Relaxed structures from a DFT study of interstitial Cl at the Cd core of the 30° Shockley partial in CdTe (F-43m)

They can include metastable forms and reference structures, such as a clean host or a free molecule. Learned potentials proposed many of the starting structures, and made any amorphous part.

The defect in the perfect supercell (Cd288ClTe288, charge -1), relaxed in r2SCAN:
577
Lattice="24.0947 -22.7167 0 24.0947 22.7167 0 0 0 18.5481" pbc="T T T"
Te 24.098 -19.857 -0.001
Cd 26.774 -18.921 -0.002
Te 18.733 -16.087 -0.001
Te 26.769 -16.082 -0.001
Cd 21.41 -15.145 -0.001
Cd 29.447 -15.139 -0.001
Te 13.378 -12.299 -0.002
Te 21.41 -12.304 -0.001
Te 29.442 -12.301 -0.001
Cd 16.056 -11.357 -0.002
Cd 24.088 -11.36 -0.001
Te 16.057 -8.518 -0.002
Te 24.086 -8.52 -0.002
Cd 10.704 -7.568 -0.002
Te 10.707 -4.729 -0.001
Te 18.734 -4.734 -0.002
Te 26.76 -4.734 -0.002
Te 34.755 -4.732 0.019
Cd 13.383 -3.784 -0.001
Cd 21.412 -3.789 -0.002
Cd 37.418 -3.743 0.024
Te 21.413 -0.951 -0.002
Te 5.353 -0.942 0
Te 13.382 -0.947 -0.001
Te 29.442 -0.945 -0.002
Te 37.462 -0.903 0.019
Cd 8.028 0 -0.001
Cd 16.059 -0.001 -0.001
Te 8.024 2.838 -0.001
Te 16.058 2.834 0
Te 24.09 2.835 -0.001
Te 32.118 2.843 -0.002
Cd 10.701 3.779 -0.002
Te 10.69 6.614 -0.001
Cd 21.416 7.549 0.012
Te 21.425 10.377 0.024
Cd 16.039 11.3 0.033
Cd 24.083 11.364 0.002
Cd 32.115 11.364 -0.001
Te 24.127 14.2 0.024
Te 32.125 14.203 -0.001
Cd 26.79 15.151 0.012
Cd 21.463 18.971 0.033
Te 42.905 -4.626 0.12
Te 15.985 14.095 0.119
Cd 22.746 -18.931 2.318
Te 22.749 -16.088 2.318
Te 30.781 -16.089 2.318
Cd 17.394 -15.144 2.317
Cd 25.426 -15.145 2.318
Te 17.394 -12.303 2.317
Te 25.425 -12.305 2.318
Te 33.455 -12.303 2.318
Cd 12.038 -11.353 2.315
Cd 20.071 -11.36 2.317
Cd 28.103 -11.358 2.317
Cd 36.139 -11.35 2.313
Te 12.043 -8.514 2.317
Te 20.07 -8.52 2.316
Te 28.099 -8.52 2.316
Te 36.092 -8.514 2.334
Cd 14.72 -7.571 2.317
Cd 22.747 -7.575 2.316
Cd 30.78 -7.572 2.312
Te 6.695 -4.727 2.316
Te 14.721 -4.732 2.317
Te 22.748 -4.736 2.316
Te 30.757 -4.732 2.324
Te 38.812 -4.729 2.309
Cd 9.368 -3.781 2.317
Cd 17.398 -3.786 2.317
Cd 25.425 -3.787 2.316
Cd 33.433 -3.783 2.332
Te 1.34 -0.943 2.318
Te 9.369 -0.943 2.318
Te 17.398 -0.949 2.318
Te 25.427 -0.949 2.316
Te 33.451 -0.94 2.322
Te 41.473 -0.903 2.334
Cd 4.012 0.003 2.319
Cd 12.045 0.003 2.318
Cd 20.075 -0.003 2.316
Cd 28.104 0.002 2.315
Cd 36.126 0.026 2.332
Cd 44.162 -0.003 2.313
Te 4.013 2.844 2.318
Te 12.043 2.84 2.318
Te 20.075 2.833 2.316
Te 28.103 2.841 2.316
Te 44.165 2.845 2.318
Te 36.127 2.865 2.323
Cd 6.689 3.79 2.319
Cd 14.721 3.787 2.319
Cd 22.754 3.775 2.322
Cd 30.78 3.79 2.315
Cd 38.812 3.79 2.312
Te 14.721 6.621 2.318
Te 22.759 6.61 2.329
Te 30.779 6.63 2.315
Te 38.81 6.633 2.316
Cd 17.409 7.55 2.327
Cd 9.364 7.578 2.318
Cd 25.428 7.576 2.319
Cd 33.454 7.578 2.315
Te 17.414 10.377 2.338
Te 25.431 10.412 2.32
Te 33.457 10.418 2.316
Cd 20.074 11.386 2.316
Cd 28.103 11.36 2.319
Te 20.054 14.214 2.28
Te 28.124 14.199 2.329
Cd 22.727 15.138 2.316
Cd 30.793 15.151 2.322
Te 22.791 17.982 2.339
Cd 25.455 18.93 2.327
Cd 38.776 -7.584 2.366
Cd 41.491 -3.744 2.366
Te 24.087 -19.879 4.636
Cd 26.762 -18.933 4.636
Te 18.731 -16.087 4.637
Te 26.764 -16.092 4.636
Cd 21.409 -15.146 4.636
Cd 29.441 -15.144 4.637
Te 13.378 -12.296 4.634
Te 21.408 -12.305 4.636
Te 29.439 -12.305 4.637
Cd 16.056 -11.357 4.635
Cd 24.086 -11.361 4.636
Cd 32.119 -11.357 4.636
Te 16.058 -8.517 4.635
Te 24.082 -8.522 4.635
Te 32.095 -8.518 4.642
Cd 10.708 -7.567 4.638
Cd 18.735 -7.573 4.635
Cd 26.759 -7.574 4.631
Cd 34.77 -7.564 4.648
Te 10.71 -4.728 4.634
Te 18.734 -4.735 4.635
Te 26.755 -4.735 4.637
Te 34.789 -4.724 4.639
Cd 5.362 -3.782 4.639
Cd 13.385 -3.783 4.635
Cd 21.411 -3.79 4.633
Cd 29.43 -3.783 4.642
Cd 37.479 -3.787 4.617
Te 21.414 -0.953 4.633
Te 5.355 -0.942 4.638
Te 13.384 -0.945 4.637
Te 29.436 -0.943 4.636
Te 37.464 -0.939 4.639
Te 45.502 -0.948 4.635
Cd 8.029 0.006 4.637
Cd 16.061 0.001 4.637
Cd 24.091 -0.004 4.636
Cd 32.113 0.007 4.635
Cd 40.135 0.025 4.648
Cd 48.177 -0.006 4.633
Te 8.03 2.844 4.637
Te 16.061 2.838 4.637
Te 24.093 2.832 4.639
Te 32.114 2.847 4.636
Te 40.141 2.864 4.642
Cd 10.707 3.794 4.636
Cd 18.742 3.776 4.639
Cd 26.767 3.788 4.635
Cd 34.789 3.8 4.641
Cd 42.826 3.787 4.636
Te 10.707 6.631 4.636
Te 18.745 6.609 4.646
Te 26.768 6.626 4.636
Te 34.792 6.64 4.637
Cd 13.387 7.583 4.633
Cd 21.415 7.579 4.636
Cd 29.443 7.575 4.636
Cd 37.47 7.58 4.631
Te 13.382 10.419 4.635
Te 21.413 10.414 4.634
Te 29.446 10.414 4.637
Cd 16.066 11.365 4.632
Cd 24.088 11.362 4.637
Cd 32.119 11.364 4.635
Te 24.09 14.199 4.634
Te 32.129 14.203 4.64
Cd 18.748 15.137 4.617
Cd 26.762 15.144 4.636
Te 26.787 17.985 4.646
Cd 21.41 18.923 4.632
Te 42.831 -4.736 4.661
Te 16.062 14.2 4.661
Cd 22.745 -18.938 6.954
Te 22.746 -16.095 6.954
Te 30.784 -16.088 6.954
Cd 17.393 -15.142 6.954
Cd 25.423 -15.149 6.954
Te 17.393 -12.301 6.954
Te 25.422 -12.308 6.954
Te 33.461 -12.299 6.954
Cd 12.041 -11.354 6.954
Cd 20.071 -11.359 6.954
Cd 28.101 -11.361 6.954
Cd 36.143 -11.346 6.954
Te 12.047 -8.514 6.954
Te 20.07 -8.52 6.954
Te 28.085 -8.521 6.954
Te 36.127 -8.508 6.954
Cd 14.723 -7.57 6.954
Cd 22.748 -7.576 6.954
Cd 30.758 -7.566 6.954
Cd 38.812 -7.559 6.955
Te 6.704 -4.73 6.954
Te 14.722 -4.731 6.954
Te 22.743 -4.737 6.954
Te 30.773 -4.727 6.954
Te 38.796 -4.719 6.955
Cd 9.376 -3.78 6.954
Cd 17.398 -3.786 6.954
Cd 25.419 -3.79 6.954
Cd 33.456 -3.778 6.954
Cd 41.479 -3.787 6.955
Te 25.426 -0.952 6.954
Te 1.332 -0.946 6.954
Te 9.371 -0.941 6.954
Te 17.4 -0.949 6.954
Te 33.446 -0.937 6.954
Te 41.478 -0.94 6.955
Cd 4.007 0 6.954
Cd 12.046 0.007 6.954
Cd 20.079 -0.009 6.954
Cd 28.101 0.003 6.954
Cd 36.127 0.002 6.955
Cd 44.159 -0.009 6.954
Te 4.011 2.841 6.954
Te 12.046 2.845 6.954
Te 20.082 2.826 6.954
Te 28.102 2.842 6.954
Te 36.127 2.847 6.954
Te 44.163 2.837 6.954
Cd 6.687 3.79 6.954
Cd 14.724 3.794 6.954
Cd 22.754 3.789 6.954
Cd 30.778 3.791 6.954
Cd 38.798 3.807 6.954
Te 14.722 6.63 6.954
Te 22.754 6.626 6.954
Te 30.781 6.63 6.954
Te 38.805 6.646 6.954
Cd 9.368 7.58 6.954
Cd 17.401 7.578 6.954
Cd 25.429 7.575 6.954
Cd 33.455 7.584 6.954
Te 17.401 10.411 6.954
Te 25.431 10.412 6.954
Te 33.459 10.422 6.954
Cd 20.078 11.363 6.955
Cd 28.104 11.361 6.954
Te 20.074 14.199 6.955
Te 28.108 14.199 6.954
Cd 22.749 15.142 6.955
Cd 30.78 15.147 6.954
Te 22.755 17.983 6.954
Cd 25.426 18.929 6.954
Te 42.831 -4.736 9.249
Te 16.062 14.2 9.249
Te 24.087 -19.879 9.273
Cd 26.762 -18.933 9.273
Te 18.731 -16.087 9.272
Te 26.764 -16.092 9.272
Cd 21.409 -15.146 9.272
Cd 29.441 -15.144 9.272
Te 13.378 -12.296 9.275
Te 21.408 -12.305 9.272
Te 29.439 -12.305 9.272
Cd 16.056 -11.357 9.274
Cd 24.086 -11.361 9.273
Cd 32.119 -11.357 9.273
Te 16.058 -8.517 9.274
Te 24.082 -8.522 9.274
Te 32.095 -8.518 9.267
Cd 10.708 -7.567 9.271
Cd 18.735 -7.573 9.273
Cd 26.759 -7.574 9.277
Cd 34.77 -7.564 9.261
Te 10.71 -4.728 9.274
Te 18.734 -4.735 9.273
Te 26.755 -4.735 9.272
Te 34.789 -4.724 9.27
Cd 5.362 -3.782 9.269
Cd 13.385 -3.783 9.273
Cd 21.411 -3.79 9.275
Cd 29.43 -3.783 9.267
Cd 37.479 -3.787 9.293
Te 21.414 -0.953 9.275
Te 5.354 -0.942 9.271
Te 13.384 -0.945 9.272
Te 29.436 -0.943 9.273
Te 37.464 -0.939 9.27
Te 45.502 -0.948 9.274
Cd 8.029 0.006 9.272
Cd 16.061 0.001 9.272
Cd 24.091 -0.004 9.272
Cd 32.113 0.007 9.274
Cd 40.135 0.025 9.261
Cd 48.177 -0.006 9.275
Te 8.03 2.845 9.271
Te 16.061 2.838 9.271
Te 24.093 2.832 9.269
Te 32.114 2.847 9.273
Te 40.141 2.864 9.267
Cd 10.707 3.794 9.272
Cd 18.742 3.776 9.269
Cd 26.767 3.788 9.274
Cd 34.789 3.8 9.267
Cd 42.826 3.787 9.273
Te 10.707 6.631 9.273
Te 18.745 6.609 9.263
Te 26.768 6.626 9.272
Te 34.792 6.64 9.272
Cd 13.386 7.583 9.275
Cd 21.415 7.579 9.273
Cd 29.443 7.575 9.273
Cd 37.47 7.58 9.278
Te 13.382 10.419 9.274
Te 21.413 10.414 9.275
Te 29.446 10.414 9.272
Cd 16.066 11.365 9.277
Cd 24.088 11.362 9.272
Cd 32.119 11.364 9.274
Te 24.089 14.199 9.275
Te 32.129 14.203 9.269
Cd 18.748 15.137 9.292
Cd 26.762 15.144 9.273
Te 26.787 17.985 9.263
Cd 21.41 18.923 9.277
Cd 38.776 -7.584 11.543
Cd 41.491 -3.744 11.543
Cd 22.746 -18.931 11.59
Te 22.749 -16.088 11.59
Te 30.781 -16.089 11.59
Cd 17.394 -15.144 11.592
Cd 25.426 -15.145 11.59
Te 17.394 -12.303 11.592
Te 25.425 -12.305 11.591
Te 33.455 -12.303 11.59
Cd 12.038 -11.353 11.593
Cd 20.071 -11.36 11.591
Cd 28.103 -11.359 11.591
Cd 36.139 -11.35 11.596
Te 12.043 -8.514 11.592
Te 20.07 -8.52 11.592
Te 28.099 -8.52 11.593
Te 36.092 -8.514 11.575
Cd 14.72 -7.571 11.592
Cd 22.748 -7.575 11.593
Cd 30.78 -7.572 11.597
Te 6.695 -4.727 11.592
Te 14.721 -4.732 11.592
Te 22.748 -4.736 11.592
Te 30.757 -4.732 11.585
Te 38.812 -4.729 11.6
Cd 9.368 -3.781 11.591
Cd 17.398 -3.786 11.592
Cd 25.425 -3.787 11.593
Cd 33.433 -3.783 11.577
Te 1.34 -0.943 11.591
Te 9.369 -0.943 11.59
Te 17.398 -0.949 11.591
Te 25.427 -0.949 11.592
Te 33.451 -0.94 11.587
Te 41.473 -0.903 11.575
Cd 4.012 0.003 11.589
Cd 12.045 0.003 11.59
Cd 20.075 -0.003 11.592
Cd 28.104 0.002 11.594
Cd 36.126 0.027 11.577
Cd 44.162 -0.003 11.596
Te 4.013 2.844 11.59
Te 12.043 2.84 11.59
Te 20.075 2.833 11.593
Te 28.103 2.841 11.593
Te 44.165 2.845 11.59
Te 36.127 2.865 11.586
Cd 6.689 3.79 11.59
Cd 14.721 3.788 11.589
Cd 22.754 3.775 11.587
Cd 30.78 3.79 11.594
Cd 38.812 3.79 11.597
Te 14.721 6.621 11.591
Te 22.759 6.61 11.58
Te 30.779 6.63 11.594
Te 38.81 6.633 11.593
Cd 9.364 7.578 11.59
Cd 17.409 7.55 11.582
Cd 25.428 7.576 11.59
Cd 33.454 7.578 11.594
Te 17.414 10.377 11.57
Te 25.431 10.412 11.589
Te 33.457 10.418 11.593
Cd 20.074 11.386 11.593
Cd 28.103 11.36 11.59
Te 20.054 14.214 11.63
Te 28.124 14.199 11.58
Cd 22.727 15.138 11.593
Cd 30.793 15.151 11.587
Te 22.791 17.982 11.57
Cd 25.455 18.93 11.582
Te 42.904 -4.626 13.79
Te 15.985 14.095 13.79
Cd 24.107 -22.695 13.913
Te 24.098 -19.857 13.909
Cd 26.774 -18.921 13.91
Te 18.733 -16.087 13.91
Te 26.769 -16.082 13.909
Cd 21.41 -15.145 13.909
Cd 29.447 -15.139 13.91
Te 13.378 -12.299 13.911
Te 21.41 -12.304 13.91
Te 29.442 -12.301 13.909
Cd 16.055 -11.357 13.91
Cd 24.088 -11.36 13.91
Cd 32.122 -11.353 13.911
Te 16.057 -8.518 13.91
Te 24.086 -8.52 13.91
Te 32.119 -8.515 13.912
Cd 10.704 -7.568 13.91
Cd 18.734 -7.573 13.91
Cd 26.764 -7.573 13.911
Cd 34.809 -7.575 13.931
Te 10.707 -4.729 13.91
Te 18.734 -4.734 13.91
Te 26.76 -4.734 13.91
Te 34.755 -4.732 13.89
Cd 5.352 -3.782 13.912
Cd 13.383 -3.784 13.91
Cd 21.412 -3.789 13.91
Cd 29.439 -3.785 13.913
Cd 37.418 -3.743 13.885
Te 21.413 -0.951 13.91
Te 5.353 -0.942 13.908
Te 13.382 -0.947 13.909
Te 29.442 -0.945 13.911
Te 37.462 -0.902 13.89
Te 45.53 -0.905 13.912
Cd 8.028 0 13.909
Cd 16.059 -0.001 13.909
Cd 24.09 -0.002 13.911
Cd 32.123 0 13.911
Cd 40.161 -0.006 13.932
Te 8.024 2.838 13.909
Te 16.058 2.835 13.908
Te 24.09 2.835 13.91
Te 32.118 2.843 13.911
Te 40.15 2.844 13.912
Cd 10.701 3.779 13.91
Cd 18.735 3.783 13.912
Cd 26.765 3.79 13.911
Cd 34.795 3.793 13.913
Cd 42.826 3.786 13.911
Te 10.69 6.614 13.909
Te 18.735 6.615 13.913
Te 26.764 6.628 13.911
Te 34.794 6.635 13.911
Cd 21.416 7.55 13.896
Cd 13.369 7.552 13.913
Cd 29.438 7.578 13.912
Cd 37.472 7.577 13.911
Te 13.351 10.379 13.912
Te 21.425 10.377 13.885
Te 29.441 10.416 13.911
Cd 16.039 11.3 13.876
Cd 24.083 11.364 13.908
Cd 32.115 11.364 13.91
Te 24.127 14.2 13.885
Te 32.125 14.203 13.909
Cd 26.79 15.151 13.896
Te 26.777 17.991 13.913
Cd 21.463 18.972 13.876
Cd 18.683 15.183 14.001
Cd 22.745 -18.932 16.228
Te 22.748 -16.088 16.228
Te 30.783 -16.087 16.228
Cd 17.394 -15.144 16.228
Cd 25.425 -15.144 16.228
Te 17.394 -12.303 16.228
Te 25.426 -12.304 16.228
Te 33.46 -12.3 16.228
Cd 20.072 -11.36 16.228
Cd 28.104 -11.358 16.228
Cd 36.14 -11.329 16.228
Te 12.043 -8.515 16.228
Te 20.071 -8.52 16.228
Te 28.1 -8.519 16.228
Te 36.176 -8.5 16.229
Cd 14.719 -7.571 16.228
Cd 22.749 -7.575 16.228
Cd 30.781 -7.572 16.228
Cd 38.917 -7.531 16.229
Te 6.696 -4.729 16.228
Te 14.72 -4.732 16.228
Te 22.748 -4.736 16.228
Te 30.774 -4.731 16.228
Te 38.666 -4.625 16.229
Cd 41.491 -3.894 16.229
Cd 9.369 -3.782 16.228
Cd 17.397 -3.787 16.228
Cd 25.425 -3.788 16.228
Cd 33.46 -3.788 16.229
Te 41.489 -0.986 16.229
Te 1.343 -0.944 16.228
Te 9.368 -0.944 16.228
Te 17.397 -0.949 16.228
Te 25.428 -0.949 16.228
Te 33.459 -0.944 16.229
Cd 4.014 0.002 16.228
Cd 12.045 0.001 16.228
Cd 20.075 -0.004 16.228
Cd 28.106 0.002 16.228
Cd 36.14 0.003 16.229
Cd 44.143 -0.009 16.229
Te 4.014 2.843 16.228
Te 12.044 2.838 16.228
Te 20.076 2.832 16.228
Te 28.103 2.841 16.229
Te 44.165 2.841 16.228
Te 36.132 2.85 16.229
Cd 6.689 3.791 16.228
Cd 14.724 3.785 16.228
Cd 22.752 3.784 16.228
Cd 30.78 3.789 16.229
Cd 38.813 3.79 16.229
Te 14.723 6.618 16.228
Te 22.75 6.618 16.228
Te 30.779 6.629 16.229
Te 38.81 6.633 16.229
Cd 9.366 7.581 16.228
Cd 17.398 7.595 16.228
Cd 25.421 7.579 16.229
Cd 33.454 7.579 16.229
Te 17.397 10.418 16.228
Te 25.424 10.416 16.229
Te 33.456 10.419 16.229
Cd 20.113 11.301 16.229
Cd 28.097 11.366 16.229
Cd 36.133 11.362 16.228
Te 20.22 14.096 16.229
Te 28.112 14.204 16.229
Cd 22.82 15.13 16.229
Cd 30.784 15.148 16.228
Cl 17.397 16.093 16.229
Te 22.746 17.984 16.228
Cd 25.408 18.925 16.228
Cd 24.107 -22.695 18.544
Cd 32.122 -11.353 18.545
Te 32.119 -8.515 18.545
Cd 18.734 -7.573 18.546
Cd 26.764 -7.573 18.546
Cd 34.809 -7.576 18.526
Cd 5.352 -3.782 18.544
Cd 29.439 -3.785 18.544
Te 45.53 -0.905 18.545
Cd 24.09 -0.002 18.546
Cd 32.123 0 18.546
Cd 40.161 -0.006 18.526
Te 40.15 2.844 18.545
Cd 18.735 3.783 18.545
Cd 26.765 3.79 18.546
Cd 34.795 3.793 18.544
Cd 42.826 3.786 18.545
Te 18.735 6.615 18.543
Te 26.764 6.628 18.546
Te 34.794 6.635 18.546
Cd 13.369 7.551 18.544
Cd 29.438 7.578 18.545
Cd 37.472 7.577 18.546
Te 13.351 10.379 18.545
Te 29.441 10.416 18.546
Cd 18.684 15.183 18.457
Te 26.777 17.991 18.543
